Relaxed structures: Pm-3m HoMg(111) on Fddd TiSi2(001)

3 cells of HoMg(111) on 4 of TiSi2(001), with [11-2] along [110]; the film is strained by +3.6% and +3.0% in the plane and −0.7% along its normal. The learned potential PET-MAD placed the film on the substrate, for up to three pairs of terminations. DFT then relaxed up to 6 Å on each side of the interface, with the rest of the substrate held and the rest of the film rigid, and the same atoms of each slab alone.

The interface (18 Ho, 18 Mg, 48 Si and 24 Ti atoms), relaxed in r2SCAN+rVV10:
108
Lattice="9.513 0 0 4.7149 8.2623 0 0 0 38.4" pbc="T T F"
Si 2.381 1.488 7.237
Si 7.138 1.488 7.237
Si 4.732 2.642 7.239
Si 9.489 2.642 7.239
Ti 7.11 4.13 7.215
Ti 11.866 4.13 7.215
Si 4.739 5.619 7.237
Si 9.495 5.619 7.237
Si 7.09 6.773 7.239
Si 11.846 6.773 7.239
Ti 9.467 8.261 7.215
Ti 14.224 8.261 7.215
Ti 2.377 -0.001 9.318
Ti 7.134 -0.001 9.318
Si 4.777 1.376 9.346
Si 9.534 1.376 9.346
Si 2.334 2.752 9.345
Si 7.091 2.752 9.345
Ti 4.735 4.131 9.318
Ti 9.491 4.131 9.318
Si 7.135 5.507 9.346
Si 11.891 5.507 9.346
Si 4.692 6.883 9.345
Si 9.448 6.883 9.345
Si 1.158 0.661 11.451
Si 5.915 0.661 11.451
Ti 3.556 2.065 11.453
Ti 8.313 2.065 11.453
Si 5.951 3.47 11.451
Si 10.708 3.47 11.451
Si 3.515 4.792 11.451
Si 8.272 4.792 11.451
Ti 5.913 6.197 11.453
Ti 10.67 6.197 11.453
Si 8.309 7.601 11.451
Si 13.065 7.601 11.451
Ti 3.56 6.181 13.542
Si 8.304 0.642 13.586
Si 3.583 0.654 13.577
Ti 5.957 2.059 13.572
Ti 10.674 2.075 13.56
Si 3.528 3.485 13.608
Si 8.344 3.497 13.551
Si 5.893 4.801 13.588
Si 10.675 4.785 13.616
Ti 8.322 6.201 13.556
Si 5.907 7.621 13.555
Si 10.683 7.606 13.572
Si 2.392 1.348 15.604
Si 4.749 2.84 15.622
Si 11.858 6.83 15.557
Si 7.071 6.934 15.583
Si 7.243 1.307 15.734
Si 9.314 2.762 15.695
Ti 7.086 4.015 15.718
Si 4.745 5.545 15.741
Si 9.486 5.492 15.673
Ti 4.742 0.024 15.822
Ti 9.536 0.045 15.786
Ti 2.355 4.091 15.921
Si 10.591 2.131 17.537
Si 7.252 5.655 17.529
Si 3.883 1.892 17.601
Ti 11.591 7.787 17.728
Si 6.334 1.965 17.831
Ti 6.992 8.232 17.783
Ti 4.959 4.18 17.883
Ti 9.643 4.435 17.915
Si 4.716 6.79 17.93
Si 9.213 7.006 18.265
Si 12.162 5.377 18.358
Si 7.372 3.712 18.983
Ho 8.745 0.998 19.347
Ho 2.496 3.022 19.735
Ho 7.149 6.3 20.109
Mg 4.577 0.699 20.16
Mg 4.154 5.98 20.541
Mg 9.151 3.627 20.91
Ho 10.675 6.304 20.905
Ho 5.955 3.373 21.589
Ho 1.453 0.66 21.877
Mg 7.661 0.571 22.547
Mg 2.797 3.634 22.82
Mg 7.905 5.975 22.962
Ho 4.498 0.686 23.623
Ho 4.638 6.168 23.726
Ho 9.246 3.207 23.917
Mg 1.378 0.597 24.908
Mg 6.12 3.351 24.908
Mg 10.863 6.105 24.908
Ho 7.72 0.597 25.986
Ho 2.949 3.351 25.986
Ho 7.692 6.105 25.986
Mg 4.551 0.598 27.006
Mg 9.293 3.352 27.006
Mg 4.523 6.106 27.006
Ho 1.377 0.598 28.163
Ho 6.12 3.353 28.163
Ho 10.862 6.107 28.163
Mg 7.725 0.599 29.411
Mg 2.955 3.353 29.411
Mg 7.697 6.107 29.411
Ho 4.551 0.604 30.151
Ho 9.293 3.358 30.151
Ho 4.523 6.112 30.151
Mg 1.378 0.613 31.176
Mg 6.121 3.367 31.176
Mg 10.863 6.121 31.176

The strained slab of Pm-3m HoMg(111) alone (18 Ho and 18 Mg atoms), relaxed in r2SCAN+rVV10:
36
Lattice="9.513 0 0 4.7149 8.2623 0 0 0 25.6" pbc="T T F"
Ho 7.697 0.572 7.091
Ho 2.927 3.325 7.091
Ho 7.676 6.085 7.091
Mg 4.532 0.571 7.965
Mg 9.274 3.323 7.962
Mg 4.506 6.076 7.958
Ho 1.356 0.573 9.015
Ho 6.1 3.33 9.015
Ho 10.845 6.081 9.016
Mg 7.699 0.577 10.197
Mg 2.931 3.325 10.197
Mg 7.671 6.082 10.197
Ho 4.527 0.575 11.186
Ho 9.271 3.333 11.185
Ho 4.497 6.086 11.183
Mg 1.353 0.585 12.298
Mg 6.096 3.339 12.298
Mg 10.838 6.093 12.298
Ho 7.695 0.585 13.376
Ho 2.925 3.339 13.376
Ho 7.667 6.093 13.376
Mg 4.526 0.587 14.396
Mg 9.268 3.341 14.396
Mg 4.498 6.095 14.396
Ho 1.352 0.587 15.553
Ho 6.095 3.341 15.553
Ho 10.837 6.095 15.553
Mg 7.7 0.588 16.801
Mg 2.93 3.342 16.801
Mg 7.673 6.096 16.801
Ho 4.526 0.593 17.541
Ho 9.269 3.347 17.541
Ho 4.498 6.101 17.541
Mg 1.353 0.602 18.566
Mg 6.096 3.356 18.566
Mg 10.839 6.11 18.566

The interface (18 Ho, 18 Mg, 48 Si and 24 Ti atoms), relaxed in r2SCAN+rVV10:
108
Lattice="9.513 0 0 4.7149 8.2623 0 0 0 38.4" pbc="T T F"
Ti 7.11 4.13 7.138
Ti 11.866 4.13 7.138
Ti 9.467 8.261 7.138
Ti 14.224 8.261 7.138
Si 2.381 1.488 7.16
Si 7.138 1.488 7.16
Si 4.732 2.642 7.162
Si 9.489 2.642 7.162
Si 4.739 5.619 7.16
Si 9.495 5.619 7.16
Si 7.09 6.773 7.162
Si 11.846 6.773 7.162
Ti 2.377 -0.001 9.241
Ti 7.134 -0.001 9.241
Ti 4.735 4.131 9.241
Ti 9.491 4.131 9.241
Si 4.777 1.376 9.269
Si 9.534 1.376 9.269
Si 2.334 2.752 9.268
Si 7.091 2.752 9.268
Si 7.135 5.507 9.269
Si 11.891 5.507 9.269
Si 4.692 6.883 9.268
Si 9.448 6.883 9.268
Si 1.158 0.661 11.373
Si 5.915 0.661 11.373
Ti 3.556 2.065 11.376
Ti 8.313 2.065 11.376
Si 5.951 3.47 11.373
Si 10.708 3.47 11.373
Si 3.515 4.792 11.373
Si 8.272 4.792 11.373
Ti 5.913 6.197 11.376
Ti 10.67 6.197 11.376
Si 8.309 7.601 11.373
Si 13.065 7.601 11.373
Si 3.536 0.661 13.493
Si 8.278 0.672 13.493
Ti 1.181 2.063 13.474
Ti 5.922 2.074 13.505
Si 3.595 3.468 13.539
Si 8.346 3.466 13.49
Si 5.868 4.791 13.515
Si 10.66 4.796 13.508
Ti 3.553 6.195 13.511
Ti 8.292 6.189 13.476
Si 5.954 7.592 13.486
Si 10.692 7.594 13.488
Ti 0.008 0 15.596
Ti 4.766 0.001 15.621
Si 2.41 1.385 15.595
Si 7.169 1.447 15.613
Si 9.474 2.706 15.595
Ti 7.123 4.132 15.621
Si 9.518 5.552 15.605
Si 7.058 6.807 15.596
Si 11.834 6.884 15.611
Ti 11.857 4.127 15.675
Si 4.744 5.524 15.745
Si 4.716 2.744 15.75
Ti 7.041 8.18 17.643
Ti 7.062 0.083 17.662
Ti 9.596 4.127 17.668
Si 4.614 1.28 17.825
Si 9.468 1.403 17.78
Si 2.348 2.563 17.768
Si 7.323 2.83 17.845
Si 7.297 5.434 17.816
Si 11.873 5.694 17.776
Si 9.459 6.82 17.831
Si 4.537 7.041 17.829
Ti 4.738 4.137 17.963
Mg 6.146 1.747 19.908
Mg 11.481 4.127 19.878
Mg 6.06 6.57 19.864
Ho 3.052 1.332 20.285
Ho 12.486 6.961 20.327
Ho 8.019 4.242 20.443
Mg 9.432 1.373 21.549
Mg 4.713 4.16 21.469
Mg 9.419 7.011 21.609
Ho 10.952 4.159 22.837
Ho 6.345 1.396 22.882
Ho 6.285 6.93 22.857
Mg 3.135 1.428 23.712
Mg 12.614 6.893 23.729
Mg 7.824 4.175 23.781
Ho 9.457 1.419 24.87
Ho 4.686 4.173 24.87
Ho 9.429 6.927 24.87
Mg 6.286 1.419 25.949
Mg 11.028 4.173 25.949
Mg 6.258 6.927 25.949
Ho 3.11 1.42 27.055
Ho 7.853 4.174 27.055
Ho 12.595 6.928 27.055
Mg 9.456 1.424 28.092
Mg 4.686 4.178 28.092
Mg 9.428 6.932 28.092
Ho 6.287 1.423 29.274
Ho 11.03 4.177 29.274
Ho 6.26 6.931 29.274
Mg 3.12 1.431 30.325
Mg 7.862 4.185 30.325
Mg 12.605 6.939 30.325
Ho 9.457 1.43 31.204
Ho 4.687 4.184 31.204
Ho 9.429 6.938 31.204

The strained slab of Pm-3m HoMg(111) alone (18 Ho and 18 Mg atoms), relaxed in r2SCAN+rVV10:
36
Lattice="9.513 0 0 4.7149 8.2623 0 0 0 25.6" pbc="T T F"
Mg 6.339 1.384 7.066
Mg 11.082 4.131 7.066
Mg 6.306 6.889 7.067
Ho 3.158 1.396 8.148
Ho 7.9 4.154 8.146
Ho 12.637 6.906 8.146
Mg 9.498 1.399 8.808
Mg 4.728 4.153 8.809
Mg 9.47 6.907 8.816
Ho 6.328 1.4 10.078
Ho 11.07 4.152 10.078
Ho 6.298 6.908 10.078
Mg 3.15 1.41 11.253
Mg 7.892 4.166 11.252
Mg 12.633 6.918 11.253
Ho 9.49 1.411 12.227
Ho 4.72 4.166 12.227
Ho 9.462 6.92 12.227
Mg 6.319 1.411 13.305
Mg 11.061 4.166 13.305
Mg 6.291 6.92 13.305
Ho 3.143 1.413 14.412
Ho 7.886 4.167 14.412
Ho 12.629 6.921 14.412
Mg 9.489 1.416 15.449
Mg 4.719 4.17 15.449
Mg 9.462 6.925 15.449
Ho 6.321 1.416 16.63
Ho 11.063 4.17 16.63
Ho 6.293 6.924 16.63
Mg 3.153 1.423 17.681
Mg 7.896 4.177 17.681
Mg 12.638 6.931 17.681
Ho 9.491 1.423 18.561
Ho 4.72 4.177 18.561
Ho 9.463 6.931 18.561
